Relaxed surfaces of Rh5Bi8 (C2/m)

Miller indices refer to the conventional cell with roughly a = 13.0 Å, b = 4.2 Å, c = 11.8 Å, beta = 105.5°. A slab's termination, or an adsorbate's site, needn't be the most stable one. Unless it was free, the lattice is the bulk crystal's, which may come from another functional.

A (100) slab (32 Bi and 20 Rh atoms), relaxed in r2SCAN+rVV10:
52
Lattice="8.3154 0 0 0 11.7702 0 0 0 27.0172" pbc="T T F"
Rh 0 11.452 7.465
Bi 2.119 10.136 8.198
Bi 6.196 10.136 8.198
Bi 2.072 4.4 8.587
Bi 6.244 4.4 8.587
Bi 4.158 1.586 9.108
Bi 0 1.692 9.117
Bi 4.158 7.333 9.194
Bi 0 7.416 9.173
Rh 4.158 10.64 10.04
Rh 0 10.565 10.121
Rh 4.158 4.721 10.3
Rh 0 4.796 10.33
Rh 2.097 8.674 10.508
Rh 6.218 8.674 10.508
Rh 2.094 2.742 10.682
Rh 6.221 2.742 10.682
Bi 2.07 0.068 11.29
Bi 6.245 0.068 11.29
Bi 2.098 6.112 11.574
Bi 6.218 6.112 11.574
Bi 0 9.014 12.301
Bi 4.158 9.05 12.284
Bi 0 3.192 12.547
Bi 4.158 3.158 12.551
Rh 2.067 1.573 13.509
Rh 6.248 1.573 13.509
Bi 0 11.723 14.471
Bi 4.158 11.758 14.466
Bi 0 5.902 14.716
Bi 4.158 5.865 14.733
Bi 2.098 8.804 15.444
Bi 6.218 8.804 15.444
Bi 2.07 3.078 15.727
Bi 6.245 3.078 15.727
Rh 2.094 0.404 16.335
Rh 6.221 0.404 16.335
Rh 2.097 6.242 16.509
Rh 6.218 6.242 16.509
Rh 0 10.12 16.687
Rh 4.158 10.195 16.717
Rh 0 4.351 16.896
Rh 4.158 4.276 16.977
Bi 0 7.5 17.845
Bi 4.158 7.583 17.824
Bi 0 1.454 17.9
Bi 4.158 1.56 17.909
Bi 2.072 10.516 18.43
Bi 6.244 10.516 18.43
Bi 2.119 4.78 18.819
Bi 6.196 4.78 18.819
Rh 0 3.464 19.553

A (100) slab (16 Bi and 10 Rh atoms), relaxed in r2SCAN+rVV10 with the first 10 atoms held:
26
Lattice="4.1577 0 0 0 11.7702 0 0 0 26.1043" pbc="T T F"
Rh 2.079 8.616 10.47
Rh 2.079 2.723 10.715
Bi 2.079 11.747 11.366
Bi 2.079 6.054 11.567
Bi 0 8.989 12.236
Bi 0 3.229 12.596
Rh 2.079 1.573 13.509
Bi 0 11.687 14.422
Bi 0 5.927 14.781
Bi 2.079 8.862 15.45
Rh 0 11.424 7.468
Bi 2.079 9.958 8.058
Bi 2.079 4.33 8.573
Bi 0 1.613 9.216
Bi 0 7.274 9.172
Rh 0 10.597 10.097
Rh 0 4.718 10.311
Bi 2.079 3.093 15.713
Rh 2.079 0.419 16.312
Rh 2.079 6.284 16.542
Rh 0 10.207 16.72
Rh 0 4.325 16.97
Bi 0 1.548 17.868
Bi 0 7.567 17.877
Bi 2.079 10.551 18.433
Bi 2.079 4.701 18.731

A (20-1) slab (32 Bi and 20 Rh atoms), relaxed in r2SCAN+rVV10 with the first 16 atoms held:
52
Lattice="8.3154 0 0 -2.0789 11.9753 0 0 0 26.9456" pbc="T T F"
Rh 2.079 9.531 11.81
Rh 6.237 9.531 11.81
Bi 0 0.235 12.696
Bi 4.158 0.235 12.696
Bi 2.079 6.982 12.839
Bi 6.237 6.982 12.839
Bi 2.079 3.041 13.401
Bi 6.237 3.041 13.401
Bi 0 9.787 13.545
Bi 4.158 9.787 13.545
Rh 2.079 0.492 14.43
Rh 6.237 0.492 14.43
Rh 0 2.432 15.1
Rh 4.158 2.432 15.1
Bi 0 5.189 15.509
Bi 4.158 5.189 15.509
Bi -0.042 4.174 7.598
Bi 4.188 4.161 7.603
Bi 2.089 0.882 8.249
Rh 2.075 4.685 9.097
Bi 2.101 7.32 9.294
Rh 6.234 4.226 9.379
Bi 6.224 6.999 9.389
Rh 0.498 2.53 9.599
Rh 3.653 2.537 9.624
Bi 4.157 10.109 9.798
Bi 0 10.052 9.893
Bi 6.237 1.64 10.117
Rh -2.052 11.822 10.063
Rh 2.055 11.829 10.069
Bi 0.065 4.859 11.024
Bi 4.089 4.886 11.022
Rh 0.001 7.635 11.124
Rh 4.161 7.677 11.135
Bi 2.078 8.208 16.168
Bi 6.238 8.216 16.166
Rh 0.005 10.059 16.224
Rh 4.155 10.062 16.221
Bi 2.077 11.929 16.348
Bi 6.24 11.927 16.351
Bi 2.079 2.908 16.911
Bi 6.238 2.903 16.914
Rh 2.079 5.705 17.293
Rh 6.237 5.703 17.283
Rh -0.004 7.582 17.916
Rh 4.162 7.579 17.909
Bi 0.006 10.116 18.924
Bi 4.154 10.113 18.922
Bi -0.005 5.104 18.966
Bi 4.163 5.105 18.968
Bi 2.081 7.755 19.744
Bi 6.234 7.77 19.746

A (40-1) slab (32 Bi and 20 Rh atoms), relaxed in r2SCAN+rVV10 with the first 25 atoms held:
52
Lattice="4.1577 0 0 2.0789 22.8472 0 0 0 29.0269" pbc="T T F"
Bi 2.079 21.217 11.702
Bi 4.158 18.219 11.914
Bi 2.079 10.585 12.015
Bi 4.158 7.693 12.093
Rh 2.079 13.404 12.143
Rh 4.158 15.453 12.265
Rh 2.079 19.137 13.527
Rh 4.158 21.187 13.649
Bi 4.158 4.05 13.699
Bi 2.079 1.159 13.777
Bi 2.079 16.372 13.878
Bi 4.158 13.374 14.091
Rh 2.079 11.53 14.513
Bi 4.158 9.687 14.936
Bi 2.079 6.688 15.149
Bi 2.079 21.902 15.249
Bi 4.158 19.01 15.328
Rh 4.158 1.874 15.378
Rh 2.079 3.923 15.499
Rh 4.158 7.607 16.762
Rh 2.079 9.656 16.884
Bi 4.158 15.367 16.934
Bi 2.079 12.476 17.012
Bi 4.158 4.842 17.113
Bi 2.079 1.843 17.325
Bi 2.079 3.832 7.321
Rh 4.158 11.309 8.19
Bi 2.079 9.735 8.319
Bi 4.158 6.775 8.637
Bi 4.158 0.255 8.734
Rh 4.158 4.007 9.043
Rh 2.079 2.027 9.236
Rh 2.079 7.783 10.229
Bi 4.158 12.746 10.396
Rh 4.158 9.809 10.48
Bi 2.079 15.536 10.502
Bi 2.079 5.024 10.604
Bi 4.158 2.149 11.091
Rh 2.079 0.088 11.231
Rh 4.158 0.058 17.699
Bi 4.158 21.057 18.012
Bi 2.079 18.03 18.43
Bi 2.079 7.531 18.511
Rh 4.158 13.243 18.6
Bi 4.158 10.353 18.663
Rh 2.079 15.252 18.748
Rh 2.079 20.895 19.798
Rh 4.158 18.998 19.974
Bi 2.079 13.112 20.39
Bi 4.158 16.149 20.385
Bi 4.158 21.823 21.143
Bi 2.079 18.967 21.734

A (001) slab (8 Bi and 5 Rh atoms), relaxed in r2SCAN+rVV10:
13
Lattice="4.1577 0 0 -2.0789 6.4726 0 0 0 24.0966" pbc="T T F"
Bi 2.079 5.26 7.299
Bi 2.079 2.203 8.081
Rh 0 3.97 8.382
Rh 2.079 4.046 10.237
Bi 0 6.02 10.22
Bi 0 2.467 11.013
Rh 0 0 12.048
Bi 2.079 4.005 13.083
Bi 2.079 0.452 13.877
Rh 0 2.426 13.86
Rh 2.079 2.503 15.715
Bi 0 4.269 16.015
Bi 0 1.213 16.798
